Relaxed structures from a DFT study of C on Al's site next to N on O's site in Al2O3 (R-3c)

They can include metastable forms, forms that only their symmetry keeps from distorting, and reference structures, such as a clean host or a free molecule. Many lattices were held, and may come from another functional. Learned potentials proposed many of the starting structures, and made any amorphous part.

A supercell with the defect (75 Al, 1 C, 1 N and 113 O atoms, charge +1, net moment 1 μB), relaxed in HSE06:
190
Lattice="4.7596 10.9917 -4.3321 7.1393 -9.6178 -4.3321 -11.8989 -1.374 -4.3321" pbc="T T T"
Al -0.01 -0.004 -11.07
Al -0.015 -2.742 -10.574
Al -2.38 1.367 -10.585
Al 2.365 1.377 -10.589
O -0.911 -4.149 -9.766
O -3.102 -2.871 -9.761
O -3.32 0.013 -9.785
O -0.704 1.298 -9.796
O 1.658 2.88 -9.753
O -0.914 4.151 -9.755
O -3.103 5.394 -9.753
O -3.112 -5.393 -9.744
O 1.646 -2.872 -9.738
O -0.734 -1.263 -9.749
O 4.014 -1.269 -9.735
O 1.457 -0.001 -9.741
O 6.207 -0.009 -9.746
O 4.02 1.261 -9.744
O -3.1 2.867 -9.745
Al -4.765 -5.485 -8.902
Al 0.008 -5.51 -8.918
Al 2.364 -1.381 -8.9
Al 7.132 -1.379 -8.891
Al -4.75 2.747 -8.904
Al 4.759 2.746 -8.903
Al 0.005 2.764 -8.927
Al -2.391 6.869 -8.913
Al -2.406 -1.347 -8.759
Al -2.385 -4.139 -8.453
Al -4.781 0.008 -8.469
Al -4.758 -8.236 -8.408
Al 2.384 -4.134 -8.431
Al -0.012 0.011 -8.448
Al 4.746 -0.005 -8.405
Al 9.518 -0.002 -8.391
Al -2.374 4.137 -8.436
Al 2.385 4.12 -8.425
Al -4.764 8.238 -8.419
O -3.947 -1.362 -7.742
O -1.627 -0.019 -7.7
O -3.833 -9.619 -7.588
O -1.649 -8.359 -7.581
O -6.414 -8.345 -7.592
O 0.742 -6.779 -7.586
O -4.029 -6.743 -7.576
O -6.217 -5.474 -7.574
O -1.444 -5.51 -7.585
O 3.31 -5.52 -7.601
O 0.74 -4.262 -7.584
O -4.022 -4.214 -7.566
O 5.478 -4.227 -7.585
O -1.636 -2.715 -7.63
O -6.426 -2.63 -7.58
O 3.083 -2.644 -7.571
O 7.86 -2.639 -7.587
O 5.669 -1.382 -7.591
O 10.445 -1.379 -7.587
O -6.433 -0.114 -7.592
O 3.086 -0.118 -7.574
O 7.86 -0.116 -7.595
O -4.014 1.461 -7.558
O 0.73 1.507 -7.59
O 5.482 1.494 -7.595
O 10.247 1.491 -7.594
O -6.205 2.735 -7.573
O -1.437 2.786 -7.593
O 3.3 2.752 -7.581
O 8.058 2.756 -7.6
O -4.014 3.997 -7.574
O 0.738 4.033 -7.587
O 5.49 4.009 -7.584
O -6.408 5.602 -7.582
O -1.644 5.626 -7.594
O 3.118 5.612 -7.571
O -3.848 6.857 -7.583
O 0.941 6.905 -7.614
O -6.41 8.13 -7.583
O -1.705 8.136 -7.56
O -4.04 9.726 -7.581
O 0.877 -1.378 -7.55
Al -2.307 1.366 -6.854
Al -0.04 -2.799 -6.808
Al -4.715 -2.654 -6.826
Al 7.145 1.374 -6.75
Al -7.126 -6.867 -6.746
Al -2.376 -6.866 -6.746
Al 2.388 -6.885 -6.748
Al 4.749 -2.738 -6.741
Al 9.511 -2.738 -6.738
Al -7.139 1.361 -6.745
Al 2.368 1.381 -6.746
Al -4.769 5.48 -6.742
Al 0.002 5.505 -6.744
Al 4.767 5.47 -6.712
Al -2.416 9.622 -6.708
Al -4.747 -5.46 -6.259
Al 0.008 -5.511 -6.267
Al 4.761 -5.484 -6.255
Al -7.143 -1.384 -6.277
Al 2.347 -1.37 -6.257
Al -4.744 2.714 -6.261
Al 4.756 2.74 -6.259
Al -9.511 2.752 -6.257
Al 0.009 2.764 -6.271
Al -2.398 6.864 -6.25
Al 7.146 6.862 -6.252
Al 2.369 -9.63 -6.221
Al 7.146 -1.362 -6.241
Al 2.393 6.869 -6.226
N -3.003 -2.51 -5.56
C -2.341 -1.355 -5.464
O 6.355 0.126 -5.479
O 4.024 -9.734 -5.418
O 1.653 -8.131 -5.429
O 6.41 -8.121 -5.411
O -0.917 -6.863 -5.411
O 3.837 -6.876 -5.439
O -3.09 -5.571 -5.415
O 1.654 -5.602 -5.42
O 6.409 -5.596 -5.409
O -5.425 -3.957 -5.392
O -0.71 -3.985 -5.4
O 4.016 -4.006 -5.422
O -8.061 -2.752 -5.419
O 1.367 -2.708 -5.4
O 6.206 -2.739 -5.411
O -10.252 -1.49 -5.425
O -5.458 -1.505 -5.402
O 4.002 -1.489 -5.417
O -1.031 -1.348 -5.404
O -2.991 -0.223 -5.351
O -7.861 0.097 -5.411
O 1.609 0.113 -5.413
O -5.653 1.331 -5.411
O -10.437 1.379 -5.412
O -0.941 1.377 -5.413
O 3.814 1.372 -5.421
O -3.094 2.532 -5.409
O -7.852 2.618 -5.419
O 1.643 2.641 -5.412
O 6.401 2.65 -5.415
O -5.473 4.208 -5.418
O -0.735 4.235 -5.421
O 4.031 4.229 -5.411
O -3.302 5.478 -5.42
O 1.453 5.501 -5.425
O 6.225 5.491 -5.405
O -0.729 6.762 -5.433
O 4.039 6.753 -5.409
O 1.653 8.352 -5.411
O 6.403 8.357 -5.43
O 3.838 9.62 -5.409
Al 4.758 -8.238 -4.565
Al 2.383 -4.124 -4.577
Al -9.52 -0.003 -4.571
Al 4.748 -0.002 -4.591
Al -2.377 4.117 -4.579
Al 2.377 4.127 -4.569
Al 4.762 8.239 -4.557
Al -2.329 -4.15 -4.529
Al -4.818 -0.041 -4.516
Al 0.008 0.084 -4.52
Al 2.381 -6.865 -4.092
Al 4.754 -2.738 -4.092
Al -7.147 1.367 -4.092
Al 2.388 1.385 -4.092
Al -0.007 5.499 -4.088
Al 4.765 5.489 -4.074
Al -4.869 -2.769 -4.018
Al 0.042 -2.818 -4.016
Al -2.334 1.433 -4.037
O 3.118 -5.381 -3.254
O 3.088 -2.857 -3.263
O -4.032 -1.315 -3.253
O 0.689 -1.259 -3.283
O 3.282 -0.002 -3.255
O -4.009 1.213 -3.286
O 0.922 4.128 -3.251
O 0.939 -4.157 -3.23
O -1.619 -2.852 -3.231
O -6.22 -0.016 -3.235
O -1.467 0.024 -3.224
O 0.728 1.276 -3.238
O -1.629 2.885 -3.238
O 3.107 2.862 -3.247
O 3.106 5.382 -3.25
Al -2.378 -1.378 -2.353
Al 2.369 -1.371 -2.411
Al 0.017 2.771 -2.381
Al -0.008 0.011 -1.891
